Relaxed structures: P4132 Mo3Al2C(100) on I41md TaAs(001)

1 cell of Mo3Al2C(100) on 4 of TaAs(001), with [001] along [010]; the film is strained by +0.4% and +0.4% in the plane and −0.3% along its normal. The learned potential PET-MAD placed the film on the substrate, for up to three pairs of terminations. DFT then relaxed up to 6 Å on each side of the interface, with the rest of the substrate held and the rest of the film rigid, and the same atoms of each slab alone.

The interface (14 Al, 16 As, 7 C, 21 Mo and 16 Ta atoms), relaxed in r2SCAN+rVV10:
74
Lattice="6.8749 0 0 0 6.8749 0 0 0 35.84" pbc="T T F"
As 0.003 1.709 6.757
As 3.441 1.709 6.757
As 0.003 5.146 6.757
As 3.441 5.146 6.757
Ta 1.725 3.426 7.715
Ta 5.163 3.426 7.715
Ta 1.725 6.864 7.715
Ta 5.163 6.864 7.715
As 0.004 3.435 9.719
As 3.442 3.435 9.719
As 0.004 6.873 9.719
As 3.442 6.873 9.719
Ta 1.722 1.717 10.702
Ta 5.16 1.717 10.702
Ta 1.722 5.155 10.702
Ta 5.16 5.155 10.702
As 1.731 3.443 12.641
As 5.162 3.451 12.646
As 1.728 6.869 12.654
As 5.161 6.865 12.662
Ta 0.008 1.734 13.607
Ta 3.448 1.739 13.594
Ta 0.013 5.141 13.63
Ta 3.437 5.143 13.647
As 1.771 1.808 15.545
As 5.111 1.832 15.605
As 1.712 5.103 15.624
As 5.174 5.051 15.61
Ta 6.813 0.079 16.218
Ta 3.463 6.862 16.406
Ta 0.044 3.391 16.723
Ta 3.413 3.446 16.802
Al 1.536 0.565 18.237
Mo 5.731 5.763 18.208
C 0.137 4.247 18.642
Mo 4.092 1.174 18.775
Al 3.118 5.377 18.884
Mo 1.703 3.069 19.221
Mo 5.248 3.494 19.732
Al 6.538 1.056 19.847
C 3.494 2.451 20.331
Mo 0.58 5.292 20.453
Al 4.806 6.22 20.721
Mo 2.281 0.774 20.854
Mo 2.975 4.128 21.508
Al 0.405 2.783 21.622
Mo 4.654 1.882 22.05
C 1.815 5.898 22.055
Al 5.604 4.512 22.41
Mo 0.055 0.215 22.557
Mo 3.522 6.378 23.198
Al 2.171 2.056 23.342
Mo 1.241 4.688 23.744
C 5.215 0.712 23.758
Al 3.89 3.757 24.146
Mo 6.422 2.423 24.268
Mo 5.749 5.831 24.87
Al 1.415 0.313 25.04
Mo 4.059 1.268 25.44
C 0.036 4.034 25.481
Al 3.128 5.506 25.832
Mo 1.895 2.989 25.979
Mo 5.084 3.623 26.561
Al 6.617 1.136 26.715
Mo 0.575 5.29 27.024
C 3.305 2.454 27.374
Al 4.851 6.286 27.562
Mo 2.35 0.575 27.667
Mo 2.962 4.46 28.27
Mo 4.874 1.954 28.483
Al 0.739 2.709 28.616
C 1.65 5.844 28.875
Mo 0.053 0.045 29.17
Al 5.627 4.468 29.206

The slab of I41md TaAs(001) alone (16 As and 16 Ta atoms), relaxed in r2SCAN+rVV10:
32
Lattice="6.8749 0 0 0 6.8749 0 0 0 23.04" pbc="T T F"
As 0.003 1.709 6.803
As 3.441 1.709 6.803
As 0.003 5.146 6.803
As 3.441 5.146 6.803
Ta 1.725 3.426 7.761
Ta 5.163 3.426 7.761
Ta 1.725 6.864 7.761
Ta 5.163 6.864 7.761
As 0.004 3.435 9.765
As 3.442 3.435 9.765
As 0.004 6.873 9.765
As 3.442 6.873 9.765
Ta 1.722 1.717 10.748
Ta 5.16 1.717 10.748
Ta 1.722 5.155 10.748
Ta 5.16 5.155 10.748
As 5.159 0.049 12.713
As 1.723 0.051 12.71
As 1.723 3.387 12.707
As 5.159 3.386 12.704
Ta 0.003 5.157 13.57
Ta 3.442 5.157 13.575
Ta 0.004 1.718 13.842
Ta 3.441 1.717 13.841
As 5.166 5.139 15.461
As 1.716 5.186 15.463
As 1.728 1.636 15.966
As 5.155 1.678 15.951
Ta 0.032 3.57 16.356
Ta 3.412 3.589 16.362
Ta 3.47 6.637 16.52
Ta 6.849 6.655 16.52

The strained slab of P4132 Mo3Al2C(100) alone (14 Al, 7 C and 21 Mo atoms), relaxed in r2SCAN+rVV10:
42
Lattice="6.8749 0 0 0 6.8749 0 0 0 24" pbc="T T F"
Al 1.518 0.418 6.408
Mo 5.88 5.951 6.557
C 0.053 4.337 6.883
Al 3.232 5.319 7.144
Mo 4.059 1.108 7.217
Mo 1.47 3.033 7.486
Mo 5.29 3.545 8.019
Al 6.563 1.12 8.121
C 3.426 2.605 8.429
Mo 0.613 5.369 8.692
Al 4.83 6.239 8.991
Mo 2.295 0.812 9.126
Mo 2.98 4.117 9.761
Al 0.411 2.822 9.896
Mo 4.641 1.889 10.262
C 1.853 5.934 10.299
Al 5.608 4.537 10.672
Mo 0.066 0.237 10.823
Mo 3.536 6.411 11.456
Al 2.175 2.093 11.605
C 5.211 0.759 12.015
Mo 1.238 4.735 12.001
Al 3.887 3.804 12.403
Mo 6.418 2.47 12.525
Mo 5.746 5.878 13.127
Al 1.411 0.361 13.297
Mo 4.056 1.316 13.697
C 0.033 4.082 13.738
Al 3.125 5.554 14.089
Mo 1.892 3.036 14.236
Mo 5.081 3.671 14.818
Al 6.614 1.184 14.971
Mo 0.572 5.338 15.281
C 3.302 2.502 15.631
Al 4.848 6.334 15.819
Mo 2.347 0.623 15.924
Mo 2.959 4.508 16.527
Mo 4.871 2.002 16.74
Al 0.736 2.756 16.873
C 1.647 5.892 17.132
Mo 0.05 0.093 17.427
Al 5.624 4.516 17.462

The interface (14 Al, 16 As, 7 C, 21 Mo and 16 Ta atoms), relaxed in r2SCAN+rVV10:
74
Lattice="6.8749 0 0 0 6.8749 0 0 0 35.84" pbc="T T F"
As 0.003 1.709 6.591
As 3.441 1.709 6.591
As 0.003 5.146 6.591
As 3.441 5.146 6.591
Ta 1.725 3.426 7.548
Ta 5.163 3.426 7.548
Ta 1.725 6.864 7.548
Ta 5.163 6.864 7.548
As 0.004 3.435 9.553
As 3.442 3.435 9.553
As 0.004 6.873 9.553
As 3.442 6.873 9.553
Ta 1.722 1.717 10.535
Ta 5.16 1.717 10.535
Ta 1.722 5.155 10.535
Ta 5.16 5.155 10.535
As 1.71 3.446 12.487
As 5.171 3.451 12.492
As 1.73 6.868 12.48
As 5.148 6.862 12.486
Ta 3.432 1.739 13.434
Ta 6.872 1.698 13.441
Ta 3.432 5.146 13.462
Ta 0.017 5.177 13.499
As 1.736 1.719 15.375
As 5.127 1.718 15.404
As 5.104 5.189 15.431
As 1.815 5.18 15.506
Ta 0.023 6.821 16.16
Ta 6.863 3.408 16.328
Ta 3.424 3.441 16.488
Ta 3.482 0.205 16.707
C 2.989 2.024 17.947
Mo 5.65 5.146 18.05
Al 6.744 1.116 18.42
Mo 1.346 3.399 18.645
Al 3.098 5.36 18.955
Mo 4.488 2.886 19.165
C 6.365 3.969 19.619
Mo 2.438 1.056 19.658
Al 4.957 0.139 19.99
Mo 0.631 5.753 20.056
Mo 6.834 2.27 20.797
Al 2.563 3.651 20.944
C 1.165 0.564 21.322
Mo 5.175 4.562 21.326
Al 4.217 1.877 21.72
Mo 2.824 6.214 21.886
Mo 6.369 0.022 22.515
Al 0.777 4.385 22.625
Mo 1.706 1.755 23.032
C 4.608 5.736 23.023
Al 5.915 2.683 23.439
Mo 3.402 4.005 23.57
Mo 4.076 0.6 24.182
Al 1.556 6.123 24.33
Mo 5.777 5.184 24.746
C 2.887 2.31 24.762
Al 6.707 0.95 25.115
Mo 1.146 3.467 25.27
Mo 4.659 2.781 25.88
Al 3.236 5.293 26.05
Mo 2.334 1.096 26.434
C 6.403 3.994 26.481
Al 4.938 0.199 26.809
Mo 0.596 5.836 26.922
Mo 0.046 2.153 27.58
Al 2.482 3.601 27.91
Mo 5.076 4.577 27.902
C 1.257 0.596 28.289
Mo 2.898 6.342 28.55
Al 4.438 1.903 28.685
Mo 6.32 6.682 29.046
Al 0.427 4.269 29.377

The strained slab of P4132 Mo3Al2C(100) alone (14 Al, 7 C and 21 Mo atoms), relaxed in r2SCAN+rVV10:
42
Lattice="6.8749 0 0 0 6.8749 0 0 0 25.6" pbc="T T F"
Mo 5.71 5.332 7.224
Al 0.005 0.904 7.29
Mo 0.894 3.386 7.44
C 2.844 3.102 7.642
Al 3.126 5.293 7.797
Mo 4.756 2.918 8.041
Mo 2.37 1.301 8.71
C 6.368 4.118 8.696
Al 4.893 0.232 8.911
Mo 0.736 5.758 9.097
Mo 0.013 2.364 9.808
Al 2.598 3.746 9.844
C 1.2 0.613 10.282
Mo 5.194 4.651 10.329
Al 4.267 1.971 10.658
Mo 2.909 6.297 10.813
Mo 6.384 0.094 11.456
Al 0.836 4.452 11.598
Mo 1.765 1.846 11.962
C 4.642 5.815 12.014
Al 5.957 2.76 12.401
Mo 3.445 4.083 12.533
Mo 4.119 0.677 13.145
Al 1.599 6.2 13.293
C 2.93 2.387 13.725
Mo 5.82 5.262 13.709
Al 6.75 1.027 14.078
Mo 1.189 3.544 14.233
Mo 4.702 2.858 14.843
Al 3.279 5.371 15.013
Mo 2.377 1.173 15.397
C 6.446 4.072 15.444
Al 4.981 0.276 15.771
Mo 0.639 5.914 15.885
Mo 0.089 2.23 16.543
Al 2.525 3.679 16.873
Mo 5.119 4.654 16.865
C 1.3 0.674 17.252
Mo 2.941 6.419 17.512
Al 4.481 1.98 17.648
Mo 6.363 6.759 18.009
Al 0.47 4.347 18.34

The interface (14 Al, 16 As, 7 C, 21 Mo and 16 Ta atoms), relaxed in r2SCAN+rVV10:
74
Lattice="6.8749 0 0 0 6.8749 0 0 0 35.84" pbc="T T F"
As 0.003 1.709 6.738
As 3.441 1.709 6.738
As 0.003 5.146 6.738
As 3.441 5.146 6.738
Ta 1.725 3.426 7.696
Ta 5.163 3.426 7.696
Ta 1.725 6.864 7.696
Ta 5.163 6.864 7.696
As 0.004 3.435 9.701
As 3.442 3.435 9.701
As 0.004 6.873 9.701
As 3.442 6.873 9.701
Ta 1.722 1.717 10.683
Ta 5.16 1.717 10.683
Ta 1.722 5.155 10.683
Ta 5.16 5.155 10.683
As 5.15 3.444 12.631
As 1.733 3.451 12.636
As 1.713 6.857 12.625
As 5.172 6.866 12.627
Ta 0.031 1.721 13.578
Ta 3.413 1.692 13.59
Ta 0.02 5.15 13.636
Ta 3.433 5.174 13.634
As 5.164 1.69 15.436
As 1.702 1.619 15.589
As 5.173 5.225 15.554
As 1.72 5.29 15.632
Ta 0.048 3.442 16.333
Ta 3.369 3.425 16.354
Ta 3.504 0.039 16.633
Ta 6.826 6.861 16.942
Al 5.258 2.086 17.855
Mo 4.982 4.775 18.137
Mo 1.492 4.732 18.334
Al 0.741 2.207 18.971
C 6.735 5.837 18.969
Al 2.476 0.279 19.062
Mo 3.428 2.746 19.352
Mo 5.328 0.326 19.672
Mo 5.99 4.066 20.338
Al 3.42 5.228 20.443
C 4.851 2.22 20.747
Mo 0.745 6.152 20.964
Al 1.658 3.459 21.161
Mo 3.201 0.963 21.504
Mo 6.385 1.616 22.004
Al 5.144 5.997 22.192
C 1.347 0.539 22.514
Mo 4.196 3.383 22.516
Al 0.005 4.279 22.944
Mo 2.539 5.648 23.129
Mo 1.885 2.181 23.756
Al 4.403 0.857 23.885
C 3.071 3.894 24.27
Mo 0.176 6.807 24.279
Al 6.113 2.574 24.661
Mo 4.781 5.091 24.793
Mo 1.337 4.395 25.387
Al 2.689 0.092 25.577
C 6.434 5.592 25.946
Mo 3.619 2.736 25.964
Al 0.994 1.843 26.359
Mo 5.32 0.524 26.511
Mo 5.985 3.859 27.163
Al 3.469 5.287 27.322
Mo 0.847 6.174 27.452
C 4.788 2.103 27.731
Mo 2.914 1.046 28.235
Al 1.63 3.589 28.179
Mo 6.635 1.462 28.746
Mo 4.176 3.449 28.994
Al 5.409 5.887 29.025
C 1.327 0.419 29.213

The strained slab of P4132 Mo3Al2C(100) alone (14 Al, 7 C and 21 Mo atoms), relaxed in r2SCAN+rVV10:
42
Lattice="6.8749 0 0 0 6.8749 0 0 0 25.6" pbc="T T F"
Al 5.683 2.34 7.112
Mo 4.744 4.764 7.477
Al 2.927 0.075 7.836
Mo 1.365 4.481 7.974
C 6.567 5.621 8.157
Al 0.921 1.755 8.589
Mo 3.497 2.806 8.61
Mo 5.377 0.281 8.967
Mo 5.912 4.066 9.564
Al 3.392 5.235 9.738
C 4.866 2.17 9.972
Mo 0.827 6.147 9.985
Al 1.668 3.441 10.471
Mo 3.129 0.907 10.633
Mo 6.441 1.642 11.239
Al 5.154 5.978 11.424
C 1.315 0.45 11.733
Mo 4.181 3.326 11.743
Al 6.868 4.275 12.191
Mo 2.531 5.634 12.328
Mo 1.859 2.147 12.979
Al 4.377 0.823 13.107
C 3.045 3.86 13.493
Mo 0.15 6.773 13.502
Al 6.087 2.54 13.884
Mo 4.754 5.057 14.015
Mo 1.311 4.361 14.609
Al 2.662 0.057 14.799
Mo 3.593 2.701 15.187
C 6.408 5.558 15.168
Al 0.968 1.809 15.581
Mo 5.294 0.49 15.733
Mo 5.959 3.825 16.385
Al 3.442 5.253 16.544
Mo 0.821 6.14 16.675
C 4.762 2.069 16.953
Al 1.604 3.554 17.401
Mo 2.888 1.012 17.457
Mo 6.608 1.428 17.969
Mo 4.15 3.415 18.216
Al 5.383 5.853 18.247
C 1.301 0.385 18.436
